Relaxed structures: F-43m GaAs(110) on Cc Cu2GeSe3(010)

2 cells of GaAs(110) on 1 of Cu2GeSe3(010), with [1-12] along [100]; the film is strained by −1.5% and −2.4% in the plane and +1.3% along its normal. The learned potential PET-MAD placed the film on the substrate, for up to three pairs of terminations. DFT then relaxed up to 6 Å on each side of the interface, with the rest of the substrate held and the rest of the film rigid, and the same atoms of each slab alone.

The interface (24 As, 16 Cu, 24 Ga, 8 Ge and 24 Se atoms), relaxed in r2SCAN+rVV10:
96
Lattice="6.7544 0 0 2.2289 6.4211 0 0 0 60.48" pbc="T T F"
Se 4.342 0.842 7.067
Se 2.066 3.983 7.162
Ge 4.053 3.005 7.832
Cu 8.474 6.187 7.959
Cu 3.401 0.118 9.161
Cu 7.79 3.293 9.238
Se 1.08 0.874 9.306
Se 5.524 4.112 9.27
Ge 6.646 0.155 11.207
Se 4.372 0.816 11.247
Cu 4.47 3.204 11.233
Se 2.186 4.075 11.231
Cu 3.364 0 13.244
Se 1.094 0.86 13.236
Se 5.472 4.036 13.235
Ge 7.739 3.352 13.261
Cu 6.667 0.034 15.151
Se 4.432 0.865 15.19
Cu 4.404 3.244 15.218
Se 2.169 4.075 15.178
Ge 3.247 0.141 17.108
Se 0.981 0.826 17.134
Cu 7.855 3.211 17.124
Se 5.585 4.07 17.132
Cu 6.741 0 19.136
Se 4.471 0.86 19.128
Se 2.095 4.036 19.126
Ge 4.362 3.352 19.152
Cu 3.29 0.034 21.042
Se 1.054 0.865 21.082
Cu 7.782 3.244 21.109
Se 5.546 4.075 21.07
Ge 6.624 0.141 22.999
Se 4.358 0.826 23.025
Cu 4.478 3.211 23.016
Se 2.208 4.07 23.024
Cu 3.359 0.012 25.031
Se 1.089 0.864 25.026
Ge 7.731 3.358 25.035
Se 5.471 4.049 25.002
Cu 6.642 0.02 26.934
Se 2.171 4.065 26.945
Se 4.422 0.876 26.988
Cu 4.399 3.248 26.967
Se 1.058 0.877 28.862
Cu 7.817 3.283 28.899
Se 5.555 4.089 28.885
Ge 3.36 0.098 28.951
As 2.146 4.07 30.807
Ga 0.049 0.025 30.947
As 4.535 0.955 30.92
Ga 4.426 3.412 30.961
Ga 3.388 0.13 32.942
As 1.121 0.955 32.927
Ga 1.185 3.381 32.903
As 5.639 4.134 32.94
As 4.51 0.94 34.948
Ga 6.79 0.141 34.951
Ga 4.519 3.36 34.956
As 2.243 4.147 34.957
Ga 3.408 0.146 36.974
As 1.132 0.939 36.974
Ga 7.9 3.356 36.974
As 5.623 4.15 36.974
Ga 6.785 0.146 38.997
As 4.509 0.939 38.997
Ga 4.523 3.356 38.997
As 2.246 4.15 38.997
Ga 3.408 0.146 41.021
As 1.132 0.939 41.021
Ga 7.9 3.356 41.021
As 5.623 4.15 41.021
Ga 6.785 0.146 43.044
As 4.509 0.939 43.044
Ga 4.523 3.356 43.044
As 2.246 4.15 43.044
Ga 3.408 0.146 45.068
As 1.132 0.939 45.068
Ga 7.9 3.356 45.068
As 5.623 4.15 45.068
Ga 6.785 0.146 47.091
As 4.509 0.939 47.091
Ga 4.523 3.356 47.091
As 2.246 4.15 47.091
Ga 3.398 0.133 49.092
As 1.113 0.92 49.133
Ga 7.89 3.343 49.092
As 5.605 4.131 49.133
As 4.515 0.933 51.11
As 2.252 4.143 51.11
Ga 6.802 0.148 51.228
Ga 4.54 3.358 51.228
Ga 7.565 3.112 52.737
Ga 5.302 6.322 52.737
As 0.966 0.816 53.42
As 5.457 4.026 53.42

The strained slab of F-43m GaAs(110) alone (24 As and 24 Ga atoms), relaxed in r2SCAN+rVV10:
48
Lattice="6.7544 0 0 2.2289 6.4211 0 0 0 35.84" pbc="T T F"
As 4.337 0.823 6.53
As 2.074 4.033 6.53
Ga 4.179 3.116 7.221
Ga 8.671 6.327 7.221
Ga 3.418 0.156 8.723
Ga 7.91 3.367 8.723
As 1.129 0.941 8.844
As 5.62 4.152 8.844
As 4.48 0.925 10.815
As 2.216 4.135 10.814
Ga 6.765 0.136 10.863
Ga 4.502 3.347 10.863
Ga 3.398 0.149 12.861
As 1.122 0.942 12.861
Ga 7.89 3.359 12.861
As 5.614 4.153 12.861
Ga 6.776 0.149 14.885
As 4.499 0.942 14.885
Ga 4.513 3.359 14.885
As 2.236 4.153 14.885
Ga 3.398 0.149 16.908
As 1.122 0.942 16.908
Ga 7.89 3.359 16.908
As 5.614 4.153 16.908
Ga 6.776 0.149 18.932
As 4.499 0.942 18.932
Ga 4.513 3.359 18.932
As 2.236 4.153 18.932
Ga 3.398 0.149 20.955
As 1.122 0.942 20.955
Ga 7.89 3.359 20.955
As 5.614 4.153 20.955
Ga 6.776 0.149 22.979
As 4.499 0.942 22.979
Ga 4.513 3.359 22.979
As 2.236 4.153 22.979
Ga 3.388 0.135 24.979
As 1.103 0.923 25.02
Ga 7.88 3.346 24.979
As 5.595 4.133 25.02
As 4.505 0.935 26.997
As 2.242 4.146 26.997
Ga 6.792 0.15 27.116
Ga 4.53 3.361 27.116
Ga 7.555 3.114 28.625
Ga 5.293 6.325 28.625
As 0.956 0.818 29.308
As 5.447 4.029 29.308
